Relaxed structures from a DFT study of In on Ga's site at the antiphase boundary on (110) in GaP (F-43m); after sliding sideways from the ideal structure

They can include metastable forms, forms that only their symmetry keeps from distorting, and reference structures, such as a clean host or a free molecule. Many lattices were held, and may come from another functional. Learned potentials proposed many of the starting structures, and made any amorphous part.

A periodic cell with the fault and a point defect at one site (107 Ga, 1 In and 108 P atoms), relaxed in r2SCAN:
216
Lattice="0 10.9329 0 -11.5961 0 0 0 0 34.8195" pbc="T T T"
Ga -5.797 2.931 0.946
P -7.725 4.299 0.928
P -3.87 4.3 0.928
P 0.001 4.303 0.935
Ga -9.662 8.408 0.947
Ga -5.798 8.418 0.947
Ga -1.932 8.408 0.948
P -7.733 9.778 0.935
P -3.862 9.778 0.935
P 0.001 9.774 0.906
Ga -9.662 2.94 0.951
Ga -1.933 2.94 0.951
Ga -0.001 0.211 2.82
Ga -7.716 5.676 2.841
Ga -3.882 5.676 2.84
Ga -7.732 0.209 2.861
Ga -3.865 0.209 2.861
P -9.664 1.579 2.902
P -5.799 1.574 2.9
P -1.934 1.579 2.902
Ga -0.001 5.674 2.854
P -9.652 7.024 2.881
P -1.946 7.024 2.881
P -5.799 7.058 2.891
P -0.002 9.706 4.665
Ga -9.647 2.992 4.822
Ga -5.8 2.959 4.835
Ga -1.953 2.991 4.822
P -7.716 4.339 4.772
P -3.884 4.34 4.771
P -0.002 4.325 4.783
Ga -9.651 8.399 4.815
Ga -5.8 8.431 4.838
Ga -1.949 8.399 4.815
P -7.737 9.788 4.787
P -3.864 9.787 4.787
Ga -7.721 0.095 6.802
Ga -3.882 0.095 6.802
In -0.003 0.065 6.806
P -5.801 1.508 6.759
P -9.576 1.587 6.758
P -2.026 1.586 6.758
Ga -7.73 5.555 6.799
Ga -3.873 5.555 6.799
Ga -0.003 5.553 6.801
P -9.666 6.969 6.761
P -5.801 6.979 6.761
P -1.937 6.969 6.76
Ga -7.738 9.478 8.648
Ga -3.866 9.478 8.648
P -9.649 2.62 8.704
P -5.801 2.59 8.687
P -1.955 2.619 8.703
Ga -7.722 4.027 8.662
Ga -3.881 4.027 8.663
Ga -0.004 4.013 8.651
P -9.646 8.024 8.706
P -1.958 8.024 8.706
P -5.802 8.063 8.688
Ga -0.004 9.381 8.749
Ga -9.665 1.138 10.607
Ga -5.802 1.138 10.607
Ga -1.939 1.138 10.606
Ga -9.655 6.584 10.624
Ga -5.802 6.62 10.619
Ga -1.949 6.584 10.623
P -7.718 5.244 10.681
P -3.887 5.245 10.681
P -0.004 5.242 10.668
P -7.735 10.711 10.662
P -3.869 10.711 10.662
P -0.004 10.709 10.692
P -9.667 2.519 12.546
P -1.937 2.519 12.546
P -9.667 7.987 12.548
P -1.936 7.987 12.547
P -5.802 2.511 12.551
Ga -7.729 3.88 12.593
Ga -3.874 3.88 12.593
Ga -0.004 3.884 12.587
P -5.802 7.998 12.553
Ga -7.737 9.357 12.588
Ga -3.867 9.357 12.588
Ga -0.004 9.355 12.609
Ga -5.801 1.149 14.496
Ga -9.666 1.156 14.494
Ga -1.935 1.156 14.494
P -7.733 5.255 14.51
P -3.869 5.255 14.51
P -0.003 5.256 14.507
Ga -9.666 6.621 14.492
Ga -5.801 6.622 14.492
Ga -1.937 6.621 14.492
P -7.736 10.722 14.511
P -3.866 10.722 14.511
P -0.003 10.724 14.524
P -9.665 2.524 16.433
P -5.8 2.522 16.433
P -1.935 2.524 16.433
Ga -7.732 3.89 16.435
Ga -3.868 3.89 16.435
Ga -0.002 3.891 16.433
P -9.666 7.987 16.434
P -5.8 7.988 16.433
P -1.934 7.987 16.433
Ga -7.734 9.354 16.434
Ga -3.866 9.354 16.434
Ga -0.002 9.355 16.442
Ga -9.664 1.158 18.373
Ga -5.799 1.156 18.373
Ga -1.934 1.158 18.374
P -7.731 5.258 18.357
P -3.867 5.259 18.357
P -0.001 5.258 18.356
Ga -9.664 6.623 18.374
Ga -5.799 6.624 18.374
Ga -1.934 6.623 18.374
P -7.732 10.725 18.355
P -3.866 10.725 18.355
P -0.001 10.726 18.361
P -9.663 2.525 20.317
P -5.798 2.524 20.316
P -1.933 2.525 20.317
Ga -7.73 3.89 20.278
Ga -3.865 3.89 20.278
Ga 0 3.89 20.277
P -9.663 7.991 20.317
P -5.798 7.992 20.317
P -1.932 7.991 20.317
Ga -7.731 9.357 20.277
Ga -3.865 9.357 20.277
Ga 0 9.357 20.28
P -11.595 5.249 22.197
P -7.729 5.249 22.197
P -3.864 5.25 22.197
P -11.595 10.716 22.198
P -7.729 10.716 22.197
P -3.864 10.716 22.197
Ga -9.662 1.142 22.251
Ga -5.797 1.141 22.251
Ga -1.931 1.142 22.251
Ga -9.662 6.608 22.251
Ga -5.797 6.609 22.251
Ga -1.931 6.608 22.251
P -9.661 2.595 24.168
P -5.796 2.594 24.168
P -1.931 2.595 24.168
Ga -11.594 4.012 24.207
Ga -7.728 4.012 24.208
Ga -3.863 4.012 24.207
P -9.661 8.061 24.168
P -5.796 8.062 24.168
P -1.93 8.061 24.168
Ga -11.593 9.478 24.207
Ga -7.728 9.479 24.208
Ga -3.863 9.479 24.208
Ga -11.593 0.091 26.05
Ga -7.728 0.09 26.053
Ga -3.862 0.09 26.052
P -9.66 1.508 26.092
P -5.795 1.508 26.092
P -1.93 1.508 26.091
Ga -11.593 5.557 26.052
Ga -7.727 5.557 26.052
Ga -3.863 5.557 26.052
P -9.66 6.974 26.091
P -5.795 6.975 26.092
P -1.93 6.974 26.091
Ga -9.66 2.96 28.01
Ga -5.795 2.959 28.01
Ga -1.93 2.96 28.01
Ga -9.66 8.426 28.009
Ga -5.795 8.427 28.01
Ga -1.929 8.426 28.009
P -11.593 4.318 28.063
P -7.727 4.319 28.062
P -3.863 4.319 28.062
P -11.593 9.785 28.058
P -7.728 9.786 28.063
P -3.862 9.786 28.063
P -9.66 1.576 29.944
P -5.795 1.575 29.944
P -1.929 1.576 29.944
P -9.66 7.041 29.942
P -5.795 7.042 29.943
P -1.93 7.041 29.942
Ga -11.593 0.21 29.977
Ga -7.728 0.209 29.985
Ga -3.862 0.209 29.985
Ga -11.593 5.676 29.984
Ga -7.727 5.676 29.983
Ga -3.863 5.676 29.983
Ga -9.66 2.944 31.887
Ga -5.795 2.942 31.887
Ga -1.931 2.944 31.887
P -11.594 4.308 31.905
P -7.727 4.308 31.904
P -3.864 4.308 31.904
Ga -9.661 8.407 31.885
Ga -5.795 8.409 31.888
Ga -1.93 8.407 31.886
P -11.593 9.771 31.893
P -7.729 9.772 31.905
P -3.862 9.772 31.905
Ga -11.594 0.208 33.809
Ga -7.732 0.208 33.828
Ga -3.861 0.208 33.828
P -9.662 1.576 33.827
P -5.796 1.57 33.824
P -1.93 1.576 33.827
Ga -11.594 5.674 33.831
Ga -7.728 5.674 33.828
Ga -3.865 5.674 33.828
P -9.661 7.041 33.827
P -5.796 7.044 33.83
P -1.932 7.041 33.827

A periodic cell with the fault and a point defect at one site (107 Ga, 1 In and 108 P atoms), relaxed in r2SCAN:
216
Lattice="0 10.9329 0 -11.5961 0 0 0 0 34.8195" pbc="T T T"
Ga -9.663 2.941 0.913
P -7.73 4.31 0.936
P -3.865 4.309 0.938
P 0 4.31 0.936
Ga -9.663 8.405 0.948
Ga -5.782 8.411 0.934
Ga -1.948 8.411 0.934
P -7.72 9.757 0.917
P -3.865 9.79 0.926
P -0.01 9.757 0.917
Ga -5.798 2.943 0.954
Ga -1.932 2.943 0.954
Ga -7.716 0.182 2.838
Ga -0.015 0.182 2.838
P -9.663 1.503 2.786
Ga -7.711 5.707 2.842
Ga -0.019 5.707 2.842
Ga -3.865 0.212 2.861
P -5.801 1.576 2.901
P -1.93 1.576 2.9
Ga -3.865 5.681 2.859
P -9.663 7.047 2.899
P -5.783 7.068 2.888
P -1.947 7.068 2.888
In -9.663 2.949 4.846
Ga -5.777 2.963 4.838
Ga -1.953 2.963 4.838
P -3.865 4.327 4.786
P -7.628 4.402 4.784
P -0.102 4.402 4.784
Ga -9.663 8.425 4.841
Ga -5.798 8.431 4.843
Ga -1.933 8.431 4.843
P -11.594 9.789 4.787
P -7.733 9.789 4.787
P -3.865 9.792 4.789
Ga -7.705 0.057 6.824
Ga -3.865 0.092 6.804
Ga -0.027 0.057 6.824
P -5.799 1.509 6.762
P -1.932 1.51 6.762
Ga -7.715 5.574 6.82
Ga -3.866 5.557 6.804
Ga -0.016 5.574 6.82
P -9.664 6.975 6.765
P -5.79 6.988 6.779
P -1.941 6.988 6.779
P -9.664 1.425 6.875
Ga -3.866 4.009 8.649
P -9.665 2.585 8.74
P -5.799 2.591 8.69
P -1.933 2.591 8.69
Ga -7.733 4.007 8.653
Ga 0.001 4.007 8.653
P -9.664 8.058 8.693
P -5.781 8.056 8.711
P -1.951 8.056 8.711
Ga -7.714 9.456 8.668
Ga -3.866 9.489 8.661
Ga -0.018 9.457 8.667
Ga -9.665 1.139 10.644
Ga -5.802 1.141 10.613
Ga -1.932 1.141 10.613
Ga -9.664 6.605 10.611
Ga -5.793 6.597 10.619
Ga -1.94 6.598 10.619
P -7.731 5.245 10.666
P -3.866 5.234 10.669
P -0.002 5.246 10.666
P -7.732 10.712 10.669
P -3.867 10.721 10.672
P -0.001 10.712 10.669
P -5.802 2.522 12.549
P -1.931 2.522 12.549
P -9.665 7.989 12.546
P -5.798 7.988 12.55
P -1.936 7.988 12.55
P -9.665 2.525 12.568
Ga -7.732 3.891 12.59
Ga -3.867 3.883 12.591
Ga -0.001 3.891 12.59
Ga -7.731 9.354 12.589
Ga -3.867 9.356 12.588
Ga -0.003 9.354 12.589
Ga -9.665 1.155 14.504
Ga -5.801 1.155 14.492
Ga -1.933 1.155 14.492
P -7.732 5.26 14.51
P -3.867 5.257 14.509
P -0.002 5.26 14.51
Ga -9.665 6.624 14.492
Ga -5.798 6.623 14.494
Ga -1.936 6.623 14.494
P -7.733 10.722 14.511
P -3.867 10.725 14.509
P -0.001 10.722 14.511
P -9.665 2.524 16.439
P -5.8 2.523 16.431
P -1.934 2.523 16.431
Ga -7.732 3.891 16.432
Ga -3.867 3.889 16.432
Ga -0.002 3.891 16.432
P -9.665 7.99 16.433
P -5.799 7.99 16.433
P -1.935 7.99 16.433
Ga -7.732 9.356 16.434
Ga -3.867 9.358 16.433
Ga -0.002 9.356 16.434
Ga -9.665 1.157 18.376
Ga -5.8 1.157 18.372
Ga -1.934 1.157 18.372
P -7.732 5.259 18.355
P -3.867 5.258 18.355
P -0.002 5.259 18.355
Ga -9.665 6.623 18.372
Ga -5.799 6.623 18.373
Ga -1.935 6.623 18.373
P -7.732 10.725 18.356
P -3.867 10.726 18.355
P -0.001 10.725 18.356
P -9.665 2.525 20.317
P -5.8 2.524 20.315
P -1.934 2.524 20.315
Ga -7.732 3.89 20.276
Ga -3.867 3.889 20.276
Ga -0.001 3.89 20.276
P -9.665 7.99 20.315
P -5.799 7.991 20.315
P -1.934 7.991 20.315
Ga -7.732 9.356 20.276
Ga -3.867 9.357 20.275
Ga -0.001 9.356 20.276
Ga -9.665 1.14 22.25
Ga -5.799 1.14 22.249
Ga -1.934 1.14 22.249
P -7.732 5.248 22.195
P -3.867 5.248 22.195
P -0.001 5.248 22.195
Ga -9.665 6.607 22.249
Ga -5.799 6.607 22.249
Ga -1.934 6.607 22.249
P -7.732 10.714 22.195
P -3.867 10.715 22.195
P -0.001 10.714 22.195
P -9.665 2.593 24.164
P -5.799 2.593 24.166
P -1.934 2.593 24.166
Ga -7.732 4.01 24.205
Ga -3.867 4.01 24.205
Ga -0.001 4.01 24.205
P -9.664 8.059 24.166
P -5.799 8.059 24.166
P -1.934 8.059 24.166
Ga -7.732 9.476 24.206
Ga -3.867 9.477 24.206
Ga -0.001 9.476 24.206
Ga -7.731 0.088 26.049
Ga -3.866 0.089 26.05
Ga -0.001 0.088 26.049
Ga -7.731 5.554 26.05
Ga -3.866 5.554 26.05
Ga -0.001 5.555 26.05
P -9.664 1.506 26.087
P -5.799 1.506 26.09
P -1.933 1.506 26.09
P -9.664 6.972 26.089
P -5.798 6.972 26.089
P -1.934 6.972 26.089
Ga -9.664 2.958 28.001
Ga -5.799 2.958 28.007
Ga -1.933 2.958 28.007
Ga -9.664 8.424 28.006
Ga -5.798 8.424 28.005
Ga -1.934 8.424 28.005
P -7.731 4.318 28.061
P -3.866 4.317 28.061
P 0 4.318 28.061
P -7.731 9.782 28.059
P -3.866 9.784 28.06
P -0.001 9.782 28.059
P -9.664 1.572 29.931
P -5.799 1.573 29.942
P -1.932 1.574 29.942
P -9.664 7.042 29.942
P -5.797 7.041 29.94
P -1.934 7.042 29.94
Ga -7.731 0.207 29.979
Ga -3.866 0.208 29.981
Ga -0.001 0.207 29.979
Ga -7.731 5.677 29.981
Ga -3.866 5.674 29.981
Ga -0.001 5.677 29.981
Ga -9.664 2.942 31.867
Ga -5.8 2.942 31.884
Ga -1.93 2.942 31.884
P -7.732 4.308 31.901
P -3.865 4.302 31.9
P 0.001 4.308 31.901
Ga -9.664 8.408 31.887
Ga -5.796 8.408 31.884
Ga -1.935 8.408 31.884
P -7.73 9.772 31.902
P -3.866 9.776 31.904
P -0.001 9.772 31.902
Ga -7.729 0.209 33.824
Ga -3.865 0.219 33.824
Ga -0.001 0.209 33.824
P -9.663 1.575 33.8
P -5.8 1.581 33.828
P -1.93 1.581 33.828
Ga -7.729 5.673 33.828
Ga -3.865 5.666 33.824
Ga -0.001 5.673 33.828
P -9.663 7.039 33.827
P -5.793 7.036 33.821
P -1.938 7.036 33.821

A periodic cell with the fault and a point defect at one site (107 Ga, 1 In and 108 P atoms), relaxed in r2SCAN:
216
Lattice="0 10.9329 0 -11.5961 0 0 0 0 34.8195" pbc="T T T"
P -0.001 9.692 0.825
Ga -9.644 2.97 0.94
Ga -1.952 2.97 0.94
P -7.715 4.329 0.926
P -3.88 4.329 0.927
P 0 4.311 0.938
Ga -9.646 8.379 0.932
Ga -1.95 8.379 0.932
P -7.734 9.775 0.938
P -3.862 9.776 0.938
Ga -5.798 2.943 0.954
Ga -5.798 8.413 0.953
Ga -7.71 0.211 2.865
Ga -3.885 0.211 2.865
In 0 0.205 2.86
P -5.798 1.582 2.905
P -9.561 1.658 2.906
P -2.034 1.659 2.906
Ga -7.727 5.682 2.863
Ga -3.869 5.682 2.863
Ga 0 5.676 2.864
P -9.663 7.043 2.902
P -1.933 7.043 2.902
P -5.798 7.053 2.903
Ga -5.798 2.962 4.847
P -7.715 4.344 4.802
P -3.881 4.344 4.802
P 0 4.321 4.79
Ga -5.798 8.431 4.845
P -7.735 9.786 4.79
P -3.862 9.786 4.79
Ga -9.642 2.989 4.862
Ga -1.954 2.989 4.862
Ga -9.646 8.394 4.866
Ga -1.95 8.394 4.866
P 0 9.703 4.9
Ga -7.732 0.088 6.804
Ga -3.864 0.088 6.804
Ga 0 0.095 6.847
P -9.662 1.511 6.765
P -5.798 1.505 6.764
P -1.934 1.511 6.765
Ga 0 5.549 6.808
Ga -7.712 5.555 6.823
Ga -3.884 5.555 6.823
P -9.652 6.953 6.784
P -5.798 6.988 6.776
P -1.944 6.953 6.784
P -9.661 2.591 8.694
P -5.798 2.58 8.696
P -1.934 2.591 8.694
Ga -7.723 4.002 8.658
Ga -3.872 4.002 8.658
Ga 0 4.006 8.654
P -9.663 8.059 8.697
P -5.798 8.069 8.7
P -1.933 8.059 8.697
Ga -7.733 9.481 8.654
Ga -3.863 9.481 8.654
Ga 0 9.48 8.679
Ga -9.663 1.14 10.614
Ga -5.798 1.133 10.614
Ga -1.932 1.14 10.614
Ga -9.663 6.606 10.613
Ga -5.798 6.608 10.612
Ga -1.933 6.606 10.613
P -7.73 5.247 10.665
P -3.866 5.247 10.665
P 0 5.247 10.663
P -7.733 10.713 10.668
P -3.863 10.713 10.668
P 0 10.714 10.685
P -9.663 2.525 12.547
P -5.798 2.523 12.545
P -1.933 2.526 12.547
P -9.664 7.988 12.549
P -5.798 7.99 12.547
P -1.932 7.988 12.549
Ga -7.73 3.89 12.587
Ga -3.866 3.89 12.587
Ga 0 3.891 12.585
Ga -7.732 9.354 12.587
Ga -3.864 9.354 12.587
Ga 0 9.354 12.599
Ga -9.663 1.158 14.49
Ga -5.798 1.157 14.489
Ga -1.933 1.158 14.49
P -7.73 5.258 14.508
P -3.866 5.258 14.508
P 0 5.258 14.508
Ga -9.663 6.622 14.492
Ga -5.798 6.624 14.491
Ga -1.933 6.622 14.492
P -7.731 10.725 14.507
P -3.865 10.725 14.506
P 0 10.726 14.514
P -9.663 2.524 16.43
P -5.798 2.523 16.43
P -1.933 2.524 16.43
Ga -7.73 3.89 16.43
Ga -3.866 3.89 16.43
Ga 0 3.89 16.43
P -9.664 7.99 16.431
P -5.798 7.991 16.43
P -1.933 7.99 16.431
Ga -7.731 9.358 16.43
Ga -3.866 9.357 16.43
Ga 0 9.357 16.434
Ga -9.664 1.157 18.37
Ga -5.798 1.156 18.37
Ga -1.933 1.157 18.37
P -7.731 5.258 18.353
P -3.866 5.258 18.353
P 0 5.258 18.352
Ga -9.663 6.623 18.37
Ga -5.798 6.624 18.37
Ga -1.933 6.623 18.37
P -7.731 10.725 18.353
P -3.866 10.725 18.353
P 0 10.726 18.355
P -9.663 2.524 20.313
P -5.798 2.523 20.313
P -1.933 2.524 20.313
Ga -7.73 3.889 20.273
Ga -3.866 3.89 20.273
Ga 0 3.889 20.273
P -9.663 7.99 20.313
P -5.798 7.99 20.313
P -1.933 7.99 20.313
Ga -7.731 9.356 20.273
Ga -3.865 9.356 20.273
Ga 0 9.355 20.273
Ga -9.663 1.139 22.247
Ga -5.798 1.139 22.247
Ga -1.933 1.139 22.247
P -7.73 5.247 22.193
P -3.866 5.247 22.193
P 0 5.247 22.193
Ga -9.663 6.605 22.247
Ga -5.798 6.606 22.247
Ga -1.933 6.606 22.247
P -7.731 10.713 22.193
P -3.865 10.713 22.193
P 0 10.714 22.191
P -9.663 2.592 24.164
P -5.798 2.591 24.164
P -1.933 2.592 24.164
Ga -7.73 4.009 24.203
Ga -3.866 4.009 24.203
Ga 0 4.009 24.203
P -9.663 8.058 24.163
P -5.798 8.059 24.164
P -1.933 8.058 24.163
Ga -7.731 9.476 24.204
Ga -3.865 9.476 24.204
Ga 0 9.475 24.2
Ga -7.731 0.087 26.049
Ga -3.865 0.087 26.049
Ga 0 0.088 26.041
Ga -7.73 5.553 26.047
Ga -3.866 5.553 26.047
Ga 0 5.553 26.048
P -9.664 1.505 26.087
P -5.798 1.504 26.088
P -1.933 1.505 26.087
P -9.663 6.97 26.086
P -5.798 6.972 26.087
P -1.933 6.97 26.086
Ga -9.663 2.958 28.005
Ga -5.798 2.956 28.005
Ga -1.933 2.958 28.005
Ga -9.663 8.421 28.002
Ga -5.798 8.423 28.005
Ga -1.933 8.421 28.002
P 0 9.78 28.048
P -7.73 4.316 28.058
P -3.866 4.317 28.058
P 0 4.317 28.059
P -7.732 9.781 28.059
P -3.864 9.781 28.059
P -9.664 1.575 29.939
P -5.798 1.568 29.937
P -1.932 1.575 29.939
P -9.662 7.038 29.938
P -5.798 7.042 29.942
P -1.933 7.039 29.939
Ga -7.733 0.207 29.979
Ga -3.863 0.207 29.979
Ga 0 0.208 29.962
Ga -7.729 5.673 29.979
Ga -3.867 5.673 29.979
Ga 0 5.673 29.982
Ga -9.663 2.939 31.886
Ga -5.798 2.931 31.881
Ga -1.933 2.939 31.886
P -7.726 4.299 31.897
P -3.87 4.299 31.897
P 0 4.303 31.903
Ga -9.662 8.407 31.881
Ga -5.798 8.417 31.881
Ga -1.934 8.407 31.881
P -7.733 9.777 31.903
P -3.863 9.777 31.903
P 0 9.772 31.876
Ga -7.731 0.208 33.831
Ga -3.865 0.209 33.831
Ga 0 0.206 33.793
P -9.663 1.577 33.832
P -5.798 1.575 33.832
P -1.933 1.577 33.832
Ga -7.715 5.675 33.812
Ga -3.881 5.675 33.812
Ga 0 5.671 33.827
P -9.653 7.024 33.811
P -1.944 7.024 33.811
P -5.798 7.056 33.821

A periodic cell with the fault and a point defect at one site (107 Ga, 1 In and 108 P atoms), relaxed in r2SCAN:
216
Lattice="0 10.9329 0 -11.5961 0 0 0 0 34.8195" pbc="T T T"
P -3.865 4.313 0.942
P -7.629 4.39 0.942
P -0.101 4.389 0.941
P -7.731 9.776 0.942
P -3.865 9.784 0.942
P 0 9.776 0.942
In -9.663 2.933 0.965
Ga -5.778 2.945 0.959
Ga -1.953 2.945 0.959
Ga -9.663 8.409 0.959
Ga -5.795 8.415 0.959
Ga -1.936 8.415 0.959
Ga -7.713 0.179 2.891
Ga -3.866 0.213 2.87
Ga -0.019 0.179 2.891
P -5.801 1.577 2.908
P -1.931 1.577 2.908
Ga -7.711 5.705 2.884
Ga -3.866 5.679 2.869
Ga -0.02 5.705 2.884
P -9.664 7.046 2.908
P -5.783 7.064 2.919
P -1.948 7.064 2.919
P -9.664 1.493 3.027
Ga -5.799 2.96 4.846
Ga -1.934 2.96 4.846
P -7.731 4.321 4.791
P -3.866 4.319 4.791
P -0.002 4.321 4.791
P -7.72 9.764 4.812
P -3.866 9.798 4.802
P -0.013 9.764 4.812
Ga -9.664 2.96 4.884
Ga -9.665 8.42 4.851
Ga -5.783 8.424 4.866
Ga -1.95 8.424 4.865
Ga -7.731 0.09 6.811
Ga -3.867 0.096 6.812
Ga -0.002 0.09 6.811
P -9.665 1.51 6.79
P -5.8 1.51 6.768
P -1.933 1.51 6.768
Ga -3.867 5.545 6.811
Ga -7.731 5.551 6.808
Ga -0.002 5.551 6.808
P -9.665 6.968 6.769
P -5.795 6.965 6.774
P -1.939 6.965 6.774
P -9.665 2.592 8.712
P -5.802 2.592 8.695
P -1.932 2.592 8.695
Ga -7.733 4.01 8.657
Ga -3.867 4.004 8.656
Ga 0 4.01 8.657
P -9.665 8.058 8.691
P -5.798 8.058 8.694
P -1.935 8.058 8.694
Ga -7.732 9.476 8.654
Ga -3.867 9.478 8.653
Ga -0.002 9.476 8.654
Ga -9.665 1.137 10.621
Ga -5.801 1.138 10.611
Ga -1.933 1.138 10.611
Ga -9.665 6.608 10.611
Ga -5.799 6.607 10.612
Ga -1.935 6.607 10.612
P -7.732 5.25 10.665
P -3.867 5.247 10.663
P -0.002 5.25 10.665
P -7.732 10.712 10.667
P -3.867 10.714 10.665
P -0.002 10.712 10.667
P -5.8 2.524 12.544
P -1.934 2.524 12.544
P -9.665 7.991 12.546
P -5.799 7.991 12.546
P -1.935 7.991 12.547
P -9.665 2.525 12.55
Ga -7.732 3.891 12.585
Ga -3.867 3.89 12.584
Ga -0.002 3.891 12.585
Ga -7.732 9.355 12.587
Ga -3.867 9.357 12.586
Ga -0.002 9.355 12.587
Ga -9.665 1.158 14.492
Ga -5.8 1.158 14.488
Ga -1.934 1.158 14.488
P -7.732 5.259 14.506
P -3.867 5.258 14.505
P -0.002 5.259 14.506
Ga -9.665 6.624 14.489
Ga -5.799 6.624 14.489
Ga -1.935 6.624 14.489
P -7.732 10.726 14.506
P -3.867 10.727 14.505
P -0.001 10.726 14.506
P -9.665 2.525 16.43
P -5.799 2.524 16.428
P -1.934 2.524 16.428
Ga -7.732 3.892 16.429
Ga -3.867 3.891 16.428
Ga -0.001 3.892 16.429
P -9.665 7.991 16.428
P -5.799 7.991 16.428
P -1.934 7.991 16.428
Ga -7.732 9.357 16.429
Ga -3.867 9.358 16.428
Ga -0.001 9.358 16.429
Ga -9.664 1.157 18.368
Ga -5.799 1.158 18.368
Ga -1.933 1.158 18.368
P -7.731 5.26 18.351
P -3.866 5.259 18.351
P -0.001 5.26 18.351
Ga -9.664 6.624 18.368
Ga -5.799 6.624 18.368
Ga -1.934 6.624 18.368
P -7.732 10.725 18.351
P -3.866 10.726 18.351
P -0.001 10.725 18.351
P -9.664 2.524 20.31
P -5.799 2.524 20.312
P -1.933 2.524 20.312
Ga -7.731 3.89 20.271
Ga -3.866 3.89 20.271
Ga -0.001 3.89 20.271
P -9.664 7.991 20.312
P -5.798 7.991 20.311
P -1.933 7.991 20.311
Ga -7.731 9.356 20.272
Ga -3.866 9.357 20.272
Ga -0.001 9.356 20.271
Ga -9.663 1.139 22.243
Ga -5.798 1.14 22.246
Ga -1.933 1.14 22.246
P -7.73 5.248 22.191
P -3.865 5.247 22.192
P 0 5.248 22.191
Ga -9.663 6.606 22.245
Ga -5.798 6.606 22.245
Ga -1.933 6.606 22.245
P -7.731 10.714 22.191
P -3.865 10.714 22.192
P 0 10.714 22.191
P -9.663 2.592 24.157
P -5.798 2.592 24.163
P -1.932 2.592 24.163
Ga -7.731 4.01 24.202
Ga -3.865 4.009 24.203
Ga 0 4.01 24.202
P -9.663 8.058 24.162
P -5.797 8.058 24.162
P -1.933 8.058 24.162
Ga -7.73 9.475 24.201
Ga -3.865 9.476 24.202
Ga 0 9.475 24.201
Ga -7.73 0.086 26.045
Ga -3.865 0.087 26.047
Ga 0 0.086 26.045
Ga -7.73 5.555 26.047
Ga -3.865 5.553 26.047
Ga 0 5.555 26.047
P -9.663 1.504 26.078
P -5.798 1.504 26.087
P -1.932 1.504 26.087
P -9.663 6.972 26.086
P -5.797 6.972 26.085
P -1.933 6.972 26.085
Ga -9.663 2.958 27.988
Ga -5.799 2.957 28.003
Ga -1.93 2.957 28.003
Ga -9.663 8.423 28.005
Ga -5.796 8.422 28.003
Ga -1.933 8.423 28.003
P -7.731 4.317 28.057
P -3.865 4.311 28.056
P 0.001 4.317 28.057
P -7.729 9.781 28.057
P -3.865 9.785 28.06
P 0 9.781 28.057
P -9.663 1.572 29.915
P -5.799 1.579 29.941
P -1.93 1.579 29.942
P -9.663 7.037 29.94
P -5.793 7.034 29.935
P -1.936 7.034 29.935
Ga -7.728 0.208 29.976
Ga -3.865 0.218 29.976
Ga -0.001 0.208 29.976
Ga -7.729 5.672 29.981
Ga -3.864 5.666 29.977
Ga 0 5.673 29.98
Ga -9.663 2.939 31.852
Ga -5.798 2.943 31.889
Ga -1.932 2.943 31.889
P -11.595 4.309 31.907
P -7.731 4.308 31.907
P -3.865 4.308 31.908
Ga -9.663 8.404 31.884
Ga -5.782 8.409 31.87
Ga -1.947 8.409 31.87
P -7.719 9.756 31.887
P -3.865 9.789 31.897
P -0.01 9.756 31.887
P -9.663 1.498 33.723
Ga -7.714 0.18 33.811
Ga -3.865 0.214 33.832
Ga -0.016 0.18 33.811
P -5.801 1.577 33.833
P -1.929 1.577 33.833
Ga -7.711 5.703 33.816
Ga -3.865 5.678 33.832
Ga -0.018 5.703 33.816
P -9.663 7.046 33.832
P -5.783 7.065 33.821
P -1.946 7.065 33.821
